Relaxed structures: Pnma LaYO3(100) on P4mm BaTiO3(110)

1 cell of LaYO3(100) on 2 of BaTiO3(110), with [001] along [1-10]; the film is strained by −4.2% and −4.9% in the plane and +3.8% along its normal. The learned potential PET-MAD placed the film on the substrate, for up to three pairs of terminations. DFT then relaxed up to 6 Å on each side of the interface, with the rest of the substrate held and the rest of the film rigid, and the same atoms of each slab alone.

The interface (14 Ba, 12 La, 78 O, 14 Ti and 12 Y atoms), relaxed in r2SCAN+rVV10:
130
Lattice="0 5.6231 0 -8.0758 0 0 0 0 51.2" pbc="T T F"
O -6.103 1.396 6.775
O -2.065 1.396 6.775
Ba -4.04 5.618 7.796
Ba -0.002 5.618 7.796
Ti -6.017 2.592 8.039
Ti -1.979 2.592 8.039
O -4.111 2.929 7.957
O -0.073 2.929 7.957
O -6.12 4.353 9.281
O -2.082 4.353 9.281
O -6.091 1.456 9.445
O -2.053 1.456 9.445
O -4.129 5.612 10.749
O -0.091 5.612 10.749
Ba -8.06 2.79 10.795
Ba -4.022 2.79 10.795
Ti -5.972 5.542 10.751
Ti -1.935 5.542 10.751
O -6.101 1.406 12.177
O -2.063 1.406 12.177
O -6.101 4.217 12.177
O -2.063 4.217 12.177
Ba -8.063 0 13.583
Ba -4.025 0 13.583
Ti -5.989 2.812 13.583
O -4.123 2.812 13.583
Ti -1.951 2.812 13.583
O -0.085 2.812 13.583
O -6.101 1.406 14.989
O -2.063 1.406 14.989
O -6.101 4.217 14.989
O -2.063 4.217 14.989
Ti -5.989 0 16.394
O -4.123 0 16.394
Ti -1.951 0 16.394
O -0.085 0 16.394
Ba -8.063 2.812 16.394
Ba -4.025 2.812 16.394
O -6.101 1.406 17.8
O -2.063 1.406 17.8
O -6.101 4.217 17.8
O -2.063 4.217 17.8
Ba -8.063 0 19.206
Ba -4.025 0 19.206
Ti -5.989 2.812 19.206
O -4.123 2.812 19.206
Ti -1.951 2.812 19.206
O -0.085 2.812 19.206
O -6.106 1.404 20.603
O -2.065 1.423 20.6
O -6.1 4.211 20.62
O -2.069 4.228 20.619
Ti -5.965 0.014 22.02
O -4.12 0.025 22.006
Ba -8.057 2.817 22.017
Ba -4.029 2.818 22.009
Ti -1.961 5.612 22.012
O -0.098 5.615 22.017
O -6.11 1.4 23.389
O -2.053 1.446 23.395
O -2.125 4.287 23.446
O -6.042 4.234 23.463
Ba -8.066 5.622 24.708
Ti -1.993 2.764 24.838
O -0.11 3.008 24.828
O -4.1 2.688 24.857
Ti -5.945 2.793 24.862
Ba -4.029 5.607 24.856
O -6.403 1.448 26.106
O -1.752 1.399 26.096
O -5.897 4.013 26.413
O -2.283 3.971 26.448
La -0.021 2.828 27.394
O -4.067 0.77 27.561
Y -6.065 0.091 27.867
Y -2.067 0.079 27.868
La -4.016 2.907 27.999
O -0.03 5.042 28.14
O -6.642 1.879 29.032
O -1.593 1.944 28.965
O -5.581 4.711 29.772
O -2.521 4.745 29.806
O -4.067 2.17 30.418
La -0.032 0.192 30.563
Y -6.069 2.908 30.927
Y -2.064 2.912 30.932
La -4.071 0.023 31.34
O -0.028 3.652 31.326
O -6.614 1.117 32.144
O -1.523 1.125 32.146
O -5.556 3.941 32.892
O -2.569 3.926 32.899
O -4.067 0.861 33.692
La -0.03 2.822 33.699
Y -6.086 0.105 34.098
Y -2.046 0.106 34.096
La -4.062 3.015 34.494
O -0.028 4.975 34.504
O -6.604 1.901 35.297
O -1.52 1.91 35.292
O -2.573 4.708 36.048
O -5.565 4.724 36.059
O -4.064 2.164 36.844
La -0.023 0.204 36.856
Y -2.045 2.918 37.249
Y -6.084 2.918 37.251
La -4.068 0.009 37.649
O -0.027 3.674 37.659
O -6.614 1.117 38.452
O -1.523 1.125 38.454
O -5.556 3.941 39.2
O -2.569 3.926 39.207
O -4.068 0.851 40.021
La -0.035 2.831 39.97
Y -6.095 0.091 40.42
Y -2.042 0.089 40.419
La -4.069 3.043 40.835
O -0.031 4.952 40.867
O -6.587 1.936 41.563
O -1.552 1.934 41.564
O -5.519 4.622 42.301
O -2.619 4.62 42.301
La -0.032 0.111 43.299
O -4.068 2.352 43.351
Y -6.198 2.818 43.475
Y -1.94 2.815 43.477
La -4.068 0.117 43.886
O -0.03 3.633 44.052
O -6.226 0.852 44.425
O -1.911 0.852 44.429

The strained slab of Pnma LaYO3(100) alone (12 La, 36 O and 12 Y atoms), relaxed in r2SCAN+rVV10:
60
Lattice="0 5.6231 0 -8.0758 0 0 0 0 30.72" pbc="T T F"
O -5.951 3.698 6.615
O -2.204 3.698 6.615
O -4.078 0.858 6.966
La -0.04 2.974 7.193
Y -5.986 0.049 7.524
Y -2.17 0.049 7.523
O -0.04 5.259 7.623
La -4.078 2.962 7.753
O -6.649 1.836 8.749
O -1.506 1.836 8.748
O -5.605 4.767 9.437
O -2.548 4.77 9.438
La -0.04 0.279 10.188
O -4.077 2.182 10.185
Y -6.086 2.943 10.618
Y -2.069 2.944 10.616
O -0.039 3.699 10.964
La -4.078 0.055 11.051
O -6.623 1.162 11.828
O -1.532 1.171 11.83
O -5.565 3.987 12.577
O -2.578 3.972 12.583
O -4.075 0.906 13.376
La -0.039 2.867 13.383
Y -6.094 0.151 13.782
Y -2.055 0.152 13.781
La -4.071 3.06 14.178
O -0.036 5.02 14.188
O -6.612 1.946 14.981
O -1.528 1.956 14.976
O -5.574 4.77 15.743
O -2.582 4.754 15.733
La -0.032 0.25 16.54
O -4.073 2.21 16.529
Y -6.093 2.964 16.935
Y -2.054 2.963 16.933
La -4.077 0.054 17.333
O -0.036 3.72 17.343
O -6.623 1.162 18.136
O -1.532 1.171 18.138
O -5.565 3.987 18.885
O -2.578 3.972 18.891
O -4.077 0.897 19.706
La -0.043 2.876 19.654
Y -6.104 0.136 20.104
Y -2.051 0.135 20.103
La -4.078 3.088 20.52
O -0.039 4.997 20.552
O -6.595 1.982 21.247
O -1.561 1.979 21.248
O -5.528 4.668 21.985
O -2.628 4.665 21.986
La -0.041 0.157 22.983
O -4.077 2.397 23.035
Y -6.207 2.864 23.159
Y -1.949 2.861 23.161
La -4.077 0.162 23.571
O -0.039 3.678 23.736
O -6.234 0.897 24.11
O -1.919 0.897 24.113
